Relaxed structures: P63/mmc K3P(0001) on P4/nmm BaHI(001)

5 cells of K3P(0001) on 6 of BaHI(001), with [1-100] along [100]; the film is strained by +0.3% and −3.5% in the plane and +1.1% along its normal. The learned potential PET-MAD placed the film on the substrate, for up to three pairs of terminations. DFT then relaxed up to 6 Å on each side of the interface, with the rest of the substrate held and the rest of the film rigid, and the same atoms of each slab alone.

The interface (36 Ba, 36 H, 36 I, 75 K and 25 P atoms), relaxed in r2SCAN+rVV10:
208
Lattice="-9.4294 0 0 -4.7147 -14.144 0 0 0 60.48" pbc="T T F"
I -11.787 -9.429 6.558
I -7.072 -9.429 6.558
I -7.072 -4.715 6.558
I -2.358 -4.715 6.558
I -7.072 0 6.558
I -2.358 0 6.558
Ba -9.43 -11.786 7.969
Ba -4.715 -11.786 7.969
Ba -9.43 -7.071 7.969
Ba -4.715 -7.071 7.969
Ba -9.43 -2.357 7.969
Ba -4.715 -2.357 7.969
H -11.793 -11.789 9.269
H -7.078 -11.789 9.269
H -9.429 -9.43 9.268
H -4.715 -9.43 9.268
H -7.078 -7.075 9.269
H -2.364 -7.075 9.269
H -9.429 -4.715 9.268
H -4.715 -4.715 9.268
H -7.078 -2.36 9.269
H -2.364 -2.36 9.269
H -4.715 -0.001 9.268
H 0 -0.001 9.268
Ba -11.792 -14.143 10.593
Ba -7.077 -14.143 10.593
Ba -11.791 -9.428 10.593
Ba -7.077 -9.428 10.593
Ba -7.077 -4.713 10.593
Ba -2.362 -4.713 10.593
I -9.429 -11.787 11.862
I -4.715 -11.787 11.862
I -9.429 -7.072 11.862
I -4.715 -7.072 11.862
I -9.429 -2.357 11.862
I -4.715 -2.357 11.862
I -11.787 -9.429 14.304
I -7.072 -9.429 14.304
I -7.072 -4.715 14.304
I -2.357 -4.715 14.304
I -7.072 0 14.304
I -2.357 0 14.304
Ba -9.429 -11.787 15.601
Ba -4.715 -11.787 15.601
Ba -9.429 -7.072 15.601
Ba -4.715 -7.072 15.601
Ba -9.429 -2.357 15.601
Ba -4.715 -2.357 15.601
H -11.787 -11.787 16.933
H -7.072 -11.787 16.933
H -9.429 -9.429 16.933
H -4.715 -9.429 16.933
H -7.072 -7.072 16.933
H -2.357 -7.072 16.933
H -9.429 -4.715 16.933
H -4.715 -4.715 16.933
H -7.072 -2.357 16.933
H -2.357 -2.357 16.933
H -4.715 0 16.933
H 0 0 16.933
Ba -11.787 -9.429 18.265
Ba -7.072 -9.429 18.265
Ba -7.072 -4.715 18.265
Ba -2.357 -4.715 18.265
Ba -7.072 0 18.265
Ba -2.357 0 18.265
I -9.429 -11.787 19.562
I -4.715 -11.787 19.562
I -9.429 -7.072 19.562
I -4.715 -7.072 19.562
I -9.429 -2.357 19.562
I -4.715 -2.357 19.562
I -11.787 -9.429 22.004
I -7.072 -9.429 22.004
I -7.072 -4.715 22.004
I -2.357 -4.715 22.004
I -7.072 0 22.004
I -2.357 0 22.004
Ba -9.435 -11.785 23.256
Ba -4.7 -11.784 23.275
Ba -9.422 -7.076 23.261
Ba -4.707 -7.069 23.262
Ba -9.415 -2.36 23.275
Ba -4.72 -2.36 23.256
H -11.765 -11.782 24.617
H -7.082 -11.784 24.606
H -9.423 -9.435 24.617
H -4.702 -9.419 24.606
H -11.773 -7.073 24.603
H -7.06 -7.073 24.602
H -9.418 -4.728 24.605
H -4.708 -4.71 24.616
H -7.051 -2.362 24.615
H -2.367 -2.36 24.605
H -9.423 0 24.597
H -4.716 0 24.623
Ba -11.777 -9.412 25.931
Ba -7.054 -9.423 25.882
Ba -7.063 -4.732 25.929
Ba -2.339 -4.722 25.882
Ba -7.072 -0.001 25.928
Ba -2.349 0 25.869
I -4.722 -11.796 27.27
I -9.406 -7.07 27.334
I -4.696 -7.074 27.327
I -9.438 -2.348 27.265
I -9.428 -11.785 27.373
I -4.712 -2.362 27.368
K -3.874 -4.737 30.146
K -8.574 -9.418 30.154
K -12.265 -11.411 30.292
K -7.614 -2.772 30.312
K -3.895 -0.019 30.272
K -0.321 -0.005 31.15
K -4.949 -8.403 31.203
K -9.673 -5.781 31.213
P -6.596 -11.345 31.942
P -1.872 -2.827 31.936
P -11.185 -8.705 31.982
P -6.476 -5.479 31.974
P -6.605 -0.018 31.966
K -4.976 -2.724 32.837
K -9.692 -11.455 32.85
K -13.103 -11.309 33.538
K -7.966 -8.285 33.46
K -3.259 -5.898 33.456
K -8.384 -2.866 33.55
K -2.927 -0.018 33.574
K -6.563 -11.333 35.241
K -11.277 -8.504 35.241
K -6.563 -5.675 35.241
K -1.848 -2.846 35.241
K -6.563 -0.018 35.241
P -12.871 -11.332 36.94
K -9.707 -11.332 36.94
P -8.156 -8.503 36.94
K -4.992 -8.504 36.94
K -9.707 -5.675 36.94
P -3.442 -5.674 36.94
P -8.156 -2.846 36.94
K -4.992 -2.846 36.94
P -3.442 -0.017 36.94
K -0.277 -0.017 36.94
K -6.562 -11.332 38.638
K -11.277 -8.503 38.638
K -6.562 -5.675 38.638
K -1.848 -2.846 38.638
K -6.562 -0.017 38.638
K -12.844 -11.333 40.277
K -8.129 -8.504 40.277
K -3.415 -5.675 40.277
K -8.129 -2.846 40.277
K -3.415 -0.018 40.277
K -9.7 -11.333 41.975
P -6.534 -11.332 41.976
P -11.249 -8.503 41.976
K -4.986 -8.504 41.975
K -9.7 -5.675 41.975
P -6.534 -5.675 41.976
K -4.986 -2.846 41.975
P -1.819 -2.846 41.976
P -6.534 -0.017 41.976
K -0.271 -0.018 41.975
K -12.845 -11.333 43.673
K -8.13 -8.504 43.673
K -3.416 -5.675 43.673
K -8.13 -2.846 43.673
K -3.416 -0.018 43.673
K -6.563 -11.333 45.313
K -11.277 -8.504 45.313
K -6.563 -5.675 45.313
K -1.848 -2.846 45.313
K -6.563 -0.018 45.313
P -12.871 -11.332 47.012
K -9.707 -11.332 47.011
P -8.156 -8.503 47.012
K -4.992 -8.504 47.011
K -9.707 -5.675 47.011
P -3.442 -5.674 47.012
P -8.156 -2.846 47.012
K -4.992 -2.846 47.011
P -3.442 -0.017 47.012
K -0.277 -0.017 47.011
K -6.562 -11.332 48.71
K -11.277 -8.503 48.71
K -6.562 -5.675 48.71
K -1.848 -2.846 48.71
K -6.562 -0.017 48.71
K -12.809 -11.335 50.359
K -8.095 -8.506 50.359
K -3.38 -5.677 50.359
K -8.095 -2.849 50.359
K -3.38 -0.02 50.359
K -9.643 -11.335 52.08
P -6.466 -11.342 52.063
P -11.18 -8.513 52.063
K -4.929 -8.506 52.08
K -9.643 -5.677 52.08
P -6.466 -5.684 52.063
P -1.751 -2.856 52.063
K -4.929 -2.849 52.08
P -6.466 -0.027 52.063
K -0.214 -0.02 52.08
K -12.861 -11.332 53.855
K -8.146 -8.503 53.855
K -3.432 -5.674 53.855
K -8.146 -2.845 53.855
K -3.432 -0.016 53.855

The strained slab of P63/mmc K3P(0001) alone (75 K and 25 P atoms), relaxed in r2SCAN+rVV10:
100
Lattice="-9.4294 0 0 -4.7147 -14.144 0 0 0 38.4" pbc="T T F"
K -8.477 -9.357 7.349
K -3.757 -4.814 7.343
K -12.411 -11.352 7.493
K -7.72 -2.834 7.498
K -3.761 -0.006 7.479
K -4.941 -8.403 8.613
K -9.656 -5.779 8.629
K -0.266 -0.015 8.593
P -6.546 -11.346 9.159
P -11.158 -8.688 9.211
P -6.44 -5.495 9.209
P -1.821 -2.834 9.161
P -6.535 -0.017 9.182
K -9.668 -11.444 9.986
K -4.949 -2.734 9.969
K -7.972 -8.312 10.728
K -3.265 -5.872 10.726
K -13.04 -11.307 10.803
K -8.318 -2.868 10.808
K -3.004 -0.019 10.827
K -6.536 -11.333 12.486
K -11.251 -8.504 12.486
K -6.536 -5.675 12.486
K -1.822 -2.846 12.486
K -6.536 -0.018 12.486
P -12.845 -11.332 14.185
K -9.68 -11.332 14.184
P -8.13 -8.503 14.185
K -4.966 -8.504 14.184
K -9.68 -5.675 14.184
P -3.415 -5.674 14.185
P -8.13 -2.846 14.185
K -4.966 -2.846 14.184
P -3.415 -0.017 14.185
K -0.251 -0.017 14.184
K -6.536 -11.332 15.883
K -11.251 -8.503 15.883
K -6.536 -5.675 15.883
K -1.821 -2.846 15.883
K -6.536 -0.017 15.883
K -12.818 -11.333 17.522
K -8.103 -8.504 17.522
K -3.388 -5.675 17.522
K -8.103 -2.847 17.522
K -3.388 -0.018 17.522
K -9.674 -11.333 19.22
P -6.508 -11.332 19.221
P -11.222 -8.503 19.221
K -4.959 -8.504 19.22
K -9.674 -5.675 19.22
P -6.508 -5.675 19.221
K -4.959 -2.846 19.22
P -1.793 -2.846 19.221
P -6.508 -0.017 19.221
K -0.245 -0.018 19.22
K -12.819 -11.333 20.918
K -8.104 -8.504 20.918
K -3.389 -5.675 20.918
K -8.104 -2.846 20.918
K -3.389 -0.018 20.918
K -6.536 -11.333 22.558
K -11.251 -8.504 22.558
K -6.536 -5.675 22.558
K -1.822 -2.846 22.558
K -6.536 -0.018 22.558
P -12.845 -11.332 24.257
K -9.68 -11.332 24.256
P -8.13 -8.503 24.257
K -4.966 -8.504 24.256
K -9.68 -5.675 24.256
P -3.415 -5.674 24.257
P -8.13 -2.846 24.257
K -4.966 -2.846 24.256
P -3.415 -0.017 24.257
K -0.251 -0.017 24.256
K -6.536 -11.332 25.955
K -11.251 -8.503 25.955
K -6.536 -5.675 25.955
K -1.821 -2.846 25.955
K -6.536 -0.017 25.955
K -12.783 -11.335 27.604
K -8.068 -8.506 27.604
K -3.354 -5.678 27.604
K -8.068 -2.849 27.604
K -3.354 -0.02 27.604
K -9.617 -11.335 29.325
P -6.439 -11.342 29.307
P -11.154 -8.513 29.307
K -4.902 -8.506 29.325
K -9.617 -5.678 29.325
P -6.439 -5.685 29.307
P -1.725 -2.856 29.307
K -4.902 -2.849 29.325
P -6.439 -0.027 29.307
K -0.188 -0.02 29.325
K -12.835 -11.332 31.1
K -8.12 -8.503 31.1
K -3.405 -5.674 31.1
K -8.12 -2.845 31.1
K -3.405 -0.017 31.1
